Relaxed structures: I-4 ZnAl2Te4(100) on P63/mmc WSe2(0001)

2 cells of ZnAl2Te4(100) on 15 of WSe2(0001), with [001] along [7-5-20]; the film is strained by +1.8% and −2.3% in the plane and +0.2% along its normal. The learned potential PET-MAD placed the film on the substrate, for up to three pairs of terminations. DFT then relaxed up to 6 Å on each side of the interface, with the rest of the substrate held and the rest of the film rigid, and the same atoms of each slab alone.

The interface (24 Al, 120 Se, 48 Te, 60 W and 12 Zn atoms), relaxed in r2SCAN+rVV10:
264
Lattice="-3.2993 11.4292 0 -11.5476 -2.8573 0 0 0 60.48" pbc="T T F"
Se -9.892 -1.912 7.73
Se -11.541 0.946 7.73
Se -8.242 0.946 7.73
Se -4.942 0.946 7.73
Se -1.643 0.946 7.73
Se -13.191 3.803 7.73
Se -9.892 3.803 7.73
Se -6.592 3.803 7.73
Se -3.293 3.803 7.73
Se -11.541 6.66 7.73
Se -8.242 6.66 7.73
Se -4.942 6.66 7.73
Se -9.892 9.517 7.73
Se -6.592 9.517 7.73
Se -3.293 9.517 7.73
W -11.544 -0.959 9.393
W -8.245 -0.959 9.393
W -4.945 -0.959 9.393
W -9.894 1.898 9.393
W -6.595 1.898 9.393
W -3.296 1.898 9.393
W -11.544 4.755 9.393
W -8.245 4.755 9.393
W -4.945 4.755 9.393
W -1.646 4.755 9.393
W -13.194 7.613 9.393
W -9.894 7.613 9.393
W -6.595 7.613 9.393
W -3.296 7.613 9.393
W -4.945 10.47 9.393
Se -9.894 -1.912 11.054
Se -11.544 0.945 11.054
Se -8.245 0.945 11.054
Se -4.945 0.945 11.054
Se -1.646 0.945 11.054
Se -13.193 3.802 11.054
Se -9.894 3.802 11.054
Se -6.595 3.802 11.054
Se -3.295 3.802 11.054
Se -11.544 6.66 11.054
Se -8.245 6.66 11.054
Se -4.945 6.66 11.054
Se -9.894 9.517 11.054
Se -6.595 9.517 11.054
Se -3.295 9.517 11.054
Se -11.548 -0.952 14.37
Se -8.248 -0.952 14.37
Se -4.949 -0.952 14.37
Se -9.898 1.905 14.37
Se -6.599 1.905 14.37
Se -3.299 1.905 14.37
Se -11.548 4.762 14.37
Se -8.248 4.762 14.37
Se -4.949 4.762 14.37
Se -1.65 4.762 14.37
Se -13.197 7.619 14.37
Se -9.898 7.619 14.37
Se -6.599 7.619 14.37
Se -3.299 7.619 14.37
Se -4.949 10.477 14.37
W -9.898 -1.905 16.036
W -11.548 0.952 16.036
W -8.248 0.952 16.036
W -4.949 0.952 16.036
W -1.65 0.952 16.036
W -13.197 3.81 16.036
W -9.898 3.81 16.036
W -6.599 3.81 16.036
W -3.299 3.81 16.036
W -11.548 6.667 16.036
W -8.248 6.667 16.036
W -4.949 6.667 16.036
W -9.898 9.524 16.036
W -6.599 9.524 16.036
W -3.299 9.524 16.036
Se -11.548 -0.952 17.702
Se -8.248 -0.952 17.702
Se -4.949 -0.952 17.702
Se -9.898 1.905 17.702
Se -6.599 1.905 17.702
Se -3.299 1.905 17.702
Se -11.548 4.762 17.702
Se -8.248 4.762 17.702
Se -4.949 4.762 17.702
Se -1.65 4.762 17.702
Se -13.197 7.619 17.702
Se -9.898 7.619 17.702
Se -6.599 7.619 17.702
Se -3.299 7.619 17.702
Se -4.949 10.477 17.702
Se -9.898 -1.905 20.911
Se -11.548 0.952 20.911
Se -8.248 0.952 20.911
Se -4.949 0.952 20.911
Se -1.65 0.952 20.911
Se -13.197 3.81 20.911
Se -9.898 3.81 20.911
Se -6.599 3.81 20.911
Se -3.299 3.81 20.911
Se -11.548 6.667 20.911
Se -8.248 6.667 20.911
Se -4.949 6.667 20.911
Se -9.898 9.524 20.911
Se -6.599 9.524 20.911
Se -3.299 9.524 20.911
W -11.548 -0.952 22.578
W -8.248 -0.952 22.578
W -4.949 -0.952 22.578
W -9.898 1.905 22.578
W -6.599 1.905 22.578
W -3.299 1.905 22.578
W -11.548 4.762 22.578
W -8.248 4.762 22.578
W -4.949 4.762 22.578
W -1.65 4.762 22.578
W -13.197 7.619 22.578
W -9.898 7.619 22.578
W -6.599 7.619 22.578
W -3.299 7.619 22.578
W -4.949 10.477 22.578
Se -9.898 -1.905 24.244
Se -11.548 0.952 24.244
Se -8.248 0.952 24.244
Se -4.949 0.952 24.244
Se -1.65 0.952 24.244
Se -13.197 3.81 24.244
Se -9.898 3.81 24.244
Se -6.599 3.81 24.244
Se -3.299 3.81 24.244
Se -11.548 6.667 24.244
Se -8.248 6.667 24.244
Se -4.949 6.667 24.244
Se -9.898 9.524 24.244
Se -6.599 9.524 24.244
Se -3.299 9.524 24.244
Se -11.552 -0.944 27.538
Se -8.248 -0.942 27.537
Se -4.951 -0.943 27.537
Se -9.9 1.91 27.538
Se -6.603 1.912 27.537
Se -3.3 1.913 27.538
Se -11.549 4.765 27.523
Se -8.25 4.77 27.533
Se -4.951 4.77 27.537
Se -1.653 4.763 27.532
Se -13.199 7.631 27.527
Se -9.895 7.63 27.531
Se -6.6 7.627 27.535
Se -3.307 7.628 27.529
Se -4.954 10.487 27.535
W -9.899 -1.895 29.199
W -11.551 0.961 29.205
W -8.25 0.96 29.207
W -4.952 0.964 29.202
W -1.651 0.96 29.206
W -13.203 3.815 29.189
W -9.9 3.817 29.199
W -6.603 3.818 29.201
W -3.301 3.818 29.204
W -11.546 6.672 29.188
W -8.249 6.674 29.2
W -4.952 6.677 29.204
W -9.9 9.531 29.204
W -6.6 9.53 29.201
W -3.301 9.534 29.195
Se -11.56 4.766 30.847
Se -13.19 7.625 30.848
Se -11.547 -0.946 30.871
Se -8.25 -0.947 30.872
Se -4.949 -0.94 30.862
Se -9.902 1.916 30.871
Se -6.601 1.915 30.871
Se -3.301 1.914 30.871
Se -8.251 4.771 30.867
Se -4.954 4.769 30.867
Se -1.653 4.775 30.868
Se -9.903 7.622 30.866
Se -6.603 7.627 30.869
Se -3.295 7.633 30.86
Se -4.95 10.48 30.869
Te -10.401 5.251 34.272
Te -4.636 6.642 34.257
Te -8.46 8.97 34.326
Te -14.272 7.538 34.353
Al -9.445 7.048 35.78
Al -3.709 8.454 35.773
Zn -11.309 4.101 36.303
Zn -5.54 5.508 36.299
Al -13.383 8.707 36.373
Al -7.604 10.151 36.356
Te -6.021 0.412 37.349
Te -11.792 -1.017 37.352
Te -9.562 2.415 37.38
Te -3.785 3.838 37.383
Te -13.434 4.787 37.597
Te -7.643 6.218 37.613
Te -11.24 8.036 37.581
Te -5.483 9.458 37.589
Zn -6.99 -1.426 39.038
Zn -1.218 -0.001 39.036
Al -10.678 0.699 39.024
Al -4.905 2.125 39.023
Al -8.602 4.245 39.011
Al -2.828 5.673 39.01
Te -10.551 5.373 40.412
Te -4.777 6.802 40.412
Te -14.095 7.422 40.43
Te -8.321 8.851 40.43
Te -8.771 -0.257 40.588
Te -2.997 1.171 40.588
Te -12.616 1.629 40.566
Te -6.842 3.057 40.566
Al -9.842 -2.167 42.028
Al -4.068 -0.738 42.028
Zn -11.526 3.533 42.035
Zn -5.752 4.961 42.035
Al -9.448 7.111 42.032
Al -3.675 8.54 42.032
Te -11.788 -1.056 43.421
Te -6.014 0.373 43.421
Te -9.559 2.422 43.44
Te -3.785 3.85 43.44
Te -13.307 4.743 43.597
Te -7.534 6.171 43.597
Te -11.378 8.057 43.575
Te -5.605 9.486 43.575
Zn -6.989 -1.468 45.044
Zn -1.216 -0.039 45.044
Al -10.685 0.682 45.042
Al -4.912 2.111 45.042
Al -8.604 4.262 45.037
Al -2.831 5.691 45.037
Te -10.551 5.373 46.43
Te -4.777 6.802 46.43
Te -14.095 7.422 46.449
Te -8.321 8.851 46.449
Te -8.771 -0.257 46.606
Te -2.997 1.171 46.606
Te -12.616 1.629 46.585
Te -6.842 3.057 46.585
Al -9.846 -2.181 48.049
Al -4.073 -0.752 48.049
Zn -11.525 3.561 48.047
Zn -5.752 4.989 48.047
Al -9.465 7.122 48.046
Al -3.691 8.551 48.046
Te -11.737 -0.96 49.403
Te -5.963 0.469 49.403
Te -9.619 2.334 49.419
Te -3.845 3.762 49.419
Te -11.371 8.068 49.624
Te -5.597 9.497 49.624
Te -13.315 4.78 49.657
Te -7.542 6.209 49.657
Al -8.067 3.901 50.681
Al -2.293 5.33 50.681
Zn -7.525 -1.062 50.764
Zn -1.751 0.366 50.764
Al -10.634 0.632 51.254
Al -4.86 2.061 51.254
Te -12.462 1.836 52.673
Te -6.688 3.264 52.673
Te -8.914 -0.472 52.761
Te -3.14 0.957 52.761

The strained slab of I-4 ZnAl2Te4(100) alone (24 Al, 48 Te and 12 Zn atoms), relaxed in r2SCAN+rVV10:
84
Lattice="-3.2993 11.4292 0 -11.5476 -2.8573 0 0 0 32" pbc="T T F"
Te -10.422 5.242 6.738
Te -4.649 6.67 6.738
Te -14.234 7.54 6.824
Te -8.461 8.97 6.823
Al -9.464 7.037 8.243
Al -3.691 8.465 8.243
Zn -11.307 4.103 8.782
Zn -5.534 5.531 8.783
Al -13.377 8.711 8.855
Al -7.604 10.14 8.854
Te -11.787 -1.024 9.85
Te -6.013 0.405 9.849
Te -9.563 2.422 9.877
Te -3.789 3.85 9.876
Te -13.431 4.79 10.082
Te -7.657 6.219 10.082
Te -11.24 8.031 10.069
Te -5.467 9.46 10.068
Zn -6.991 -1.433 11.531
Zn -1.218 -0.005 11.53
Al -10.675 0.7 11.516
Al -4.902 2.129 11.516
Al -8.597 4.251 11.502
Al -2.824 5.679 11.502
Te -10.548 5.375 12.903
Te -4.774 6.803 12.903
Te -14.092 7.423 12.921
Te -8.318 8.852 12.921
Te -8.768 -0.256 13.079
Te -2.994 1.172 13.079
Te -12.613 1.63 13.057
Te -6.839 3.058 13.057
Al -9.839 -2.166 14.519
Al -4.065 -0.737 14.519
Zn -11.523 3.534 14.526
Zn -5.749 4.963 14.526
Al -9.445 7.112 14.523
Al -3.672 8.541 14.523
Te -11.785 -1.054 15.912
Te -6.012 0.374 15.912
Te -9.556 2.423 15.931
Te -3.782 3.852 15.931
Te -13.304 4.744 16.088
Te -7.531 6.173 16.088
Te -11.376 8.059 16.066
Te -5.602 9.487 16.066
Zn -6.987 -1.466 17.535
Zn -1.213 -0.038 17.535
Al -10.683 0.683 17.533
Al -4.909 2.112 17.533
Al -8.601 4.263 17.528
Al -2.828 5.692 17.528
Te -10.548 5.375 18.921
Te -4.774 6.803 18.921
Te -14.092 7.423 18.94
Te -8.318 8.852 18.94
Te -8.768 -0.256 19.097
Te -2.994 1.172 19.097
Te -12.613 1.63 19.075
Te -6.839 3.058 19.075
Al -9.844 -2.18 20.54
Al -4.07 -0.751 20.54
Zn -11.523 3.562 20.538
Zn -5.749 4.991 20.538
Al -9.462 7.123 20.537
Al -3.688 8.552 20.537
Te -11.734 -0.959 21.894
Te -5.96 0.47 21.894
Te -9.616 2.335 21.91
Te -3.843 3.764 21.91
Te -13.312 4.781 22.148
Te -7.539 6.21 22.148
Te -11.368 8.07 22.115
Te -5.595 9.498 22.115
Al -8.064 3.902 23.172
Al -2.29 5.331 23.172
Zn -7.522 -1.061 23.255
Zn -1.748 0.368 23.255
Al -10.631 0.634 23.745
Al -4.857 2.062 23.745
Te -12.459 1.837 25.164
Te -6.685 3.266 25.164
Te -8.911 -0.471 25.252
Te -3.137 0.958 25.252
